Relaxed point defects in AlTaCa2O6 (R3)

Each is one defect in a periodic cell, named by the atoms that it adds and removes. Nearby atoms may have rearranged, and its site needn't be the most stable one. Unless it was free, the lattice is the bulk crystal's, which may come from another functional.

One interstitial Cu atom (Al6Ca12CuO36Ta6, charge +3), loosely relaxed in r2SCAN:
61
Lattice="-2.6339 -7.6035 5.0352 -7.9018 1.5207 5.0352 -7.9018 -1.5207 -5.0352" pbc="T T T"
O -9.469 -1.189 -3.65
Al -7.86 -1.501 -2.711
O -9.149 -5.81 -1.49
O -8.419 -2.977 -1.382
O -11.648 -1.336 -1.446
O -6.327 -1.324 -1.421
Ca -5.266 -3.113 -0.559
Ca -10.443 -2.954 -0.441
Cu -13.198 -4.462 0.22
Ca -10.547 -6.2 0.423
Ca -2.62 -1.484 0.429
Ca -13.208 -1.326 0.384
Ca -7.846 -1.433 0.507
O -4.756 -1.488 1.335
O -9.413 -7.911 1.385
O -7.377 -6.083 1.381
O -14.661 -4.364 1.398
O -9.684 -4.314 1.369
O -12.3 -3.311 1.406
O -15.246 -1.58 1.401
O -10.002 -1.583 1.39
O -12.106 0.358 1.39
O -12.516 -6.058 1.583
O -4.186 -4.122 1.551
O -6.903 -3.399 1.55
Al -8.12 -4.636 2.226
Al -10.51 0.006 2.307
Al -5.26 0.113 2.309
Ta -5.33 -2.882 2.555
Ta -13.131 -7.64 2.723
Ta -7.862 -7.62 2.681
Al -13.18 -4.631 2.682
Ta -15.834 -2.988 2.671
Ta -10.552 -3.016 2.688
O -3.287 -5.931 3.487
O -8.899 -3.375 3.549
O -5.962 -1.265 3.509
O -11.445 -7.996 3.637
O -6.157 -7.863 3.584
O -8.415 -5.934 3.588
O -11.125 -1.392 3.585
O -8.971 0.215 3.592
O -11.708 -4.199 3.73
O -14.252 -3.464 3.709
O -13.656 -6.053 3.775
O -3.93 -3.123 4.024
O -6.246 -3.981 4.058
Ca -10.575 -6.074 4.502
Ca -7.959 -1.544 4.528
Ca -5.285 -6.071 4.597
Ca -15.76 -5.931 4.563
Ca -7.998 -4.65 5.522
Ca -13.108 -4.571 5.718
O -10.083 -4.596 6.303
O -9.459 -7.191 6.371
O -12.055 -6.434 6.384
O -6.758 -6.305 6.432
O -9.42 -1.815 6.358
Al -10.445 -3.121 7.238
Ta -10.537 -6.069 7.686
O -8.801 -6.219 8.567

One interstitial Cu atom (Al6Ca12CuO36Ta6, charge -1), loosely relaxed in r2SCAN:
61
Lattice="-2.6339 -7.6035 5.0352 -7.9018 1.5207 5.0352 -7.9018 -1.5207 -5.0352" pbc="T T T"
O -9.549 -1.262 -3.572
Al -7.913 -1.576 -2.666
O -9.002 -5.908 -1.448
O -8.481 -2.971 -1.4
O -6.39 -1.327 -1.429
O -11.657 -1.217 -1.37
Ca -10.524 -2.961 -0.439
Ca -5.244 -2.987 -0.4
Ca -10.438 -6.095 0.421
Ca -13.18 -1.464 0.437
Ca -2.649 -1.579 0.539
Ca -7.865 -1.416 0.508
O -7.673 -6.155 1.229
O -4.156 -4.12 1.304
O -9.542 -7.968 1.391
O -9.578 -4.196 1.369
O -6.905 -3.199 1.382
O -15.21 -1.615 1.436
O -9.981 -1.482 1.425
O -4.725 -1.443 1.376
O -12.169 0.33 1.401
O -12.159 -3.246 1.517
O -12.442 -6.035 1.599
O -14.717 -4.439 1.678
Al -7.916 -4.566 2.206
Al -2.624 -4.462 2.28
Al -5.289 0.062 2.293
Al -10.568 0.059 2.376
Ta -13.129 -7.585 2.722
Ta -7.99 -7.589 2.659
Al -13.094 -4.522 2.675
Ta -15.775 -3.069 2.739
Ta -5.296 -3.051 2.725
Ta -10.501 -2.976 2.7
O -6.183 -4.898 2.892
O -3.385 -3.147 3.405
O -5.946 -1.243 3.46
O -6.279 -7.868 3.597
O -8.581 -5.983 3.592
O -3.281 -5.909 3.615
O -8.771 -3.336 3.561
O -11.081 -1.361 3.632
O -11.469 -7.962 3.664
O -9.011 0.275 3.653
O -13.559 -5.987 3.807
O -11.597 -4.195 3.751
O -14.127 -3.339 3.791
Ca -15.688 -6.079 4.52
Ca -7.877 -1.483 4.55
Ca -5.332 -6.061 4.59
Ca -10.704 -6.036 4.607
Cu -5.571 -3.279 5.158
Ca -8.051 -4.571 5.483
Ca -13.29 -4.414 5.876
O -9.52 -7.134 6.389
O -10.062 -4.523 6.439
O -9.325 -1.843 6.369
O -12.145 -6.302 6.488
O -6.818 -6.219 6.489
Ta -10.562 -5.997 7.752
O -8.874 -6.281 8.65

One interstitial Cu atom (Al6Ca12CuO36Ta6, charge +2, atomic moments summing to 1 μB), loosely relaxed in r2SCAN:
61
Lattice="-2.6339 -7.6035 5.0352 -7.9018 1.5207 5.0352 -7.9018 -1.5207 -5.0352" pbc="T T T"
O -9.479 -1.196 -3.639
Al -7.867 -1.517 -2.702
O -9.112 -5.833 -1.473
O -8.423 -2.964 -1.403
O -11.642 -1.333 -1.44
O -6.335 -1.321 -1.42
Ca -5.272 -3.101 -0.532
Ca -10.445 -2.976 -0.442
Cu -13.169 -4.513 0.175
Ca -10.523 -6.164 0.435
Ca -2.64 -1.483 0.441
Ca -13.191 -1.369 0.407
Ca -7.844 -1.448 0.5
O -4.764 -1.49 1.335
O -9.426 -7.912 1.387
O -7.386 -6.074 1.4
O -14.715 -4.34 1.426
O -9.645 -4.292 1.385
O -12.244 -3.294 1.433
O -15.241 -1.58 1.397
O -9.991 -1.56 1.396
O -12.114 0.358 1.389
O -12.535 -6.056 1.547
O -4.212 -4.155 1.472
O -6.897 -3.37 1.484
Al -8.067 -4.592 2.277
Al -2.587 -4.603 2.251
Al -10.515 0.017 2.316
Al -5.268 0.087 2.31
Al -13.185 -4.597 2.646
Ta -5.316 -2.929 2.568
Ta -13.138 -7.634 2.719
Ta -7.879 -7.607 2.686
Ta -15.825 -3.014 2.67
Ta -10.564 -3.008 2.682
O -3.28 -5.93 3.523
O -5.957 -1.295 3.516
O -11.449 -7.968 3.635
O -6.172 -7.86 3.588
O -8.46 -5.949 3.596
O -8.893 -3.36 3.567
O -11.122 -1.382 3.595
O -8.977 0.23 3.603
O -13.664 -6.038 3.747
O -11.701 -4.218 3.727
O -14.23 -3.444 3.723
O -6.272 -4.103 3.913
O -3.815 -3.17 3.874
Ca -10.584 -6.058 4.532
Ca -7.961 -1.531 4.55
Ca -5.281 -6.074 4.597
Ca -15.758 -5.958 4.574
Ca -7.985 -4.628 5.511
Ca -13.138 -4.56 5.69
O -10.062 -4.573 6.35
O -9.473 -7.194 6.381
O -12.065 -6.401 6.405
O -6.774 -6.313 6.436
O -9.459 -1.785 6.398
Ta -10.531 -6.055 7.701
O -8.805 -6.245 8.59

One interstitial Cu atom (Al13Ca26CuO78Ta13, charge +1), loosely relaxed in r2SCAN:
131
Lattice="-2.6339 10.6449 5.0352 10.5358 -3.0414 5.0352 7.9018 7.6035 -5.0352" pbc="T T T"
Al 7.874 7.58 -2.7
O 9.429 7.774 -1.457
O 9.586 4.247 -1.412
O 4.311 4.258 -1.408
O 7.295 6.167 -1.419
O 12.566 6.188 -1.425
O 4.156 7.813 -1.405
O 6.967 8.827 -1.422
O 9.901 10.697 -1.416
O 6.766 12.392 -1.405
Ca 2.624 1.514 -0.517
Ca 5.243 6.075 -0.437
Ca 10.522 6.056 -0.441
Ca 15.805 6.079 -0.436
Ca 7.836 10.676 -0.434
Ca 5.262 15.209 -0.432
Cu 10.515 9.333 0.031
Ca 5.256 3.046 0.478
Ca 10.536 3.038 0.493
Ca 2.623 7.608 0.486
Ca 7.846 7.574 0.468
Ca 13.194 7.568 0.483
Ca 5.237 12.174 0.497
Ca 10.529 12.259 0.481
O 3.681 0.306 1.368
O 1.045 1.202 1.352
O 6.326 1.255 1.418
O 3.138 3.031 1.378
O 8.443 3.02 1.411
O 13.695 3.017 1.406
O 1.008 4.861 1.415
O 6.289 4.869 1.406
O 11.559 4.885 1.401
O 16.812 4.86 1.406
O 3.691 5.806 1.406
O 8.969 5.824 1.412
O 14.24 5.792 1.41
O 5.788 7.575 1.412
O 11.084 7.631 1.435
O 16.329 7.58 1.407
O 3.653 9.426 1.413
O 14.149 9.423 1.419
O 6.329 10.367 1.415
O 3.158 12.137 1.412
O 8.451 12.113 1.418
O 6.291 13.98 1.411
O 3.698 14.916 1.404
O 8.974 14.911 1.402
O 5.793 16.688 1.403
O 8.927 9.368 1.45
O 11.53 10.397 1.47
Al 5.281 -0.006 2.348
Al 10.523 -0.001 2.346
Al 2.623 4.582 2.337
Al 7.899 4.567 2.343
Al 13.167 4.56 2.348
Al -0.009 9.118 2.349
Al 15.784 9.122 2.344
Al 2.627 13.687 2.347
Al 7.9 13.679 2.344
Al 5.255 9.118 2.353
Al 13.166 13.691 2.353
Al 10.525 9.113 2.549
Ta 2.614 1.497 2.551
Ta 7.901 1.524 2.694
Ta 13.158 1.529 2.697
Ta -0.015 6.088 2.695
Ta 5.259 6.078 2.696
Ta 10.532 6.069 2.7
Ta 15.798 6.079 2.699
Ta 2.632 10.639 2.7
Ta 7.876 10.644 2.711
Ta 13.171 10.662 2.715
Ta 5.256 15.194 2.697
Ta 10.534 15.208 2.701
O 9.944 -1.43 3.628
O 6.783 0.215 3.631
O 12.048 0.211 3.622
O 4.295 1.237 3.62
O 9.585 1.212 3.631
O 7.332 3.143 3.629
O 12.575 3.143 3.628
O 4.147 4.739 3.608
O 9.432 4.772 3.626
O 1.686 5.782 3.62
O 6.95 5.778 3.627
O 12.228 5.783 3.62
O -0.587 7.699 3.636
O 4.67 7.686 3.628
O 15.213 7.7 3.628
O 1.511 9.341 3.637
O 6.776 9.322 3.629
O -0.955 10.326 3.626
O 4.317 10.334 3.634
O 14.845 10.348 3.633
O 2.051 12.262 3.624
O 7.307 12.254 3.631
O 12.571 12.271 3.629
O 4.152 13.886 3.63
O 9.424 13.888 3.623
O 14.682 13.887 3.627
O 12.219 14.913 3.63
O 9.978 7.675 3.687
O 12.05 9.362 3.677
O 9.551 10.309 3.681
Ca 10.525 3.036 4.603
Ca 5.309 3.051 4.594
Ca 2.623 7.63 4.594
Ca 7.896 7.607 4.604
Ca 13.158 7.602 4.61
Ca 5.254 12.161 4.611
Ca 10.525 12.152 4.607
Ca 10.525 -0.001 5.513
Ca 7.904 4.576 5.527
Ca -0.012 9.11 5.525
Ca 5.264 9.114 5.526
Ca 13.156 13.679 5.525
Ca 10.528 9.12 5.599
O 8.95 2.763 6.448
O 5.795 4.53 6.445
O 11.064 4.532 6.442
O 3.67 6.414 6.443
O 8.921 6.39 6.445
O 6.334 7.314 6.442
O 3.174 9.101 6.447
O 6.278 10.946 6.447
O 8.959 11.884 6.445
O 11.6 7.313 6.453
O 8.425 9.096 6.451
O 11.554 10.955 6.452
Ta 7.888 7.597 7.735

One interstitial Cu atom (Al13Ca26CuO78Ta13, atomic moments summing to 0.8 μB), relaxed in r2SCAN:
131
Lattice="-2.6339 10.6449 5.0352 10.5358 -3.0414 5.0352 7.9018 7.6035 -5.0352" pbc="T T T"
Al 7.906 7.569 -2.733
Ta 5.274 9.113 -2.329
O 9.414 7.602 -1.562
O 9.843 10.839 -1.536
O 4.334 4.236 -1.4
O 9.577 4.225 -1.414
O 7.251 6.133 -1.445
O 12.597 6.177 -1.407
O 4.167 7.805 -1.397
O 6.973 8.815 -1.411
O 4.689 10.733 -1.402
O 6.791 12.385 -1.417
Ca 2.643 1.514 -0.399
Ca 10.549 6.007 -0.445
Ca 15.833 6.047 -0.422
Ca 5.231 6.055 -0.422
Ca 7.875 10.662 -0.449
Ca 5.273 15.185 -0.444
Cu 10.457 8.992 0.092
Ca 7.848 7.546 0.427
Ca 13.232 7.585 0.426
Ca 10.536 12.196 0.436
Ca 5.284 3.009 0.508
Ca 10.552 3.002 0.496
Ca 2.622 7.598 0.505
Ca 5.249 12.151 0.49
O 3.687 0.27 1.382
O 1.042 1.234 1.388
O 6.407 1.206 1.359
O 3.198 3.042 1.387
O 8.468 3.034 1.404
O 13.724 3.01 1.418
O 11.555 4.847 1.429
O 1.019 4.916 1.368
O 6.299 4.867 1.408
O 16.815 4.852 1.412
O 3.706 5.812 1.419
O 8.989 5.837 1.423
O 14.235 5.799 1.421
O 5.811 7.575 1.416
O 16.344 7.571 1.412
O 3.665 9.417 1.413
O 14.17 9.418 1.415
O 6.352 10.359 1.419
O 3.168 12.115 1.413
O 8.476 12.099 1.42
O 6.303 13.95 1.405
O 3.706 14.869 1.392
O 8.974 14.916 1.416
O 5.755 16.652 1.358
O 11.157 7.611 1.486
O 8.946 9.334 1.486
O 11.55 10.376 1.471
Al 5.297 0.005 2.306
Al 2.615 4.565 2.31
Al 7.903 4.563 2.341
Al 15.805 9.117 2.344
Al 7.91 13.67 2.346
Al 10.554 -0.004 2.352
Al 13.183 4.549 2.359
Al -0.004 9.124 2.36
Al 5.269 9.113 2.355
Al 2.639 13.66 2.356
Al 13.172 13.685 2.356
Al 10.556 9.123 2.585
Ta 2.643 1.511 2.658
Ta 7.933 1.511 2.683
Ta 13.183 1.508 2.708
Ta 0 6.097 2.686
Ta 5.266 6.079 2.708
Ta 10.549 6.062 2.714
Ta 2.638 10.628 2.709
Ta 7.899 10.63 2.712
Ta 13.182 10.65 2.706
Ta 5.254 15.181 2.682
Ta 10.543 15.202 2.707
O 4.501 1.282 3.481
O 9.957 -1.424 3.627
O 6.867 0.165 3.595
O 12.079 0.186 3.621
O 9.625 1.224 3.614
O 7.34 3.129 3.616
O 12.601 3.124 3.635
O 4.169 4.77 3.641
O 9.434 4.781 3.641
O 1.696 5.836 3.602
O 6.967 5.776 3.627
O 12.237 5.757 3.64
O -0.592 7.706 3.624
O 4.691 7.694 3.638
O 1.527 9.321 3.637
O 6.794 9.321 3.637
O 4.337 10.335 3.625
O 14.855 10.327 3.629
O -0.935 10.35 3.624
O 2.046 12.244 3.625
O 7.338 12.239 3.631
O 12.601 12.26 3.637
O 4.158 13.864 3.619
O 9.426 13.891 3.639
O 14.699 13.887 3.63
O 12.226 14.889 3.64
O 10.005 7.678 3.702
O 12.068 9.372 3.707
O 9.575 10.314 3.699
Ca 10.538 3.044 4.596
Ca 5.306 3.056 4.59
Ca 2.644 7.623 4.618
Ca 7.916 7.602 4.609
Ca 13.162 7.591 4.609
Ca 5.284 12.166 4.589
Ca 10.553 12.159 4.609
Ca 10.55 0.009 5.534
Ca 7.912 4.573 5.523
Ca -0.018 9.12 5.543
Ca 5.29 9.139 5.536
Ca 13.19 13.653 5.54
Ca 10.542 9.12 5.63
O 8.952 2.765 6.44
O 11.052 4.552 6.434
O 8.925 6.392 6.45
O 8.432 9.092 6.447
O 6.341 10.969 6.425
O 8.999 11.869 6.444
O 5.815 4.527 6.456
O 3.658 6.369 6.459
O 6.335 7.318 6.451
O 11.613 7.304 6.454
O 3.2 9.078 6.45
O 11.58 10.953 6.45
Ta 7.903 7.6 7.742
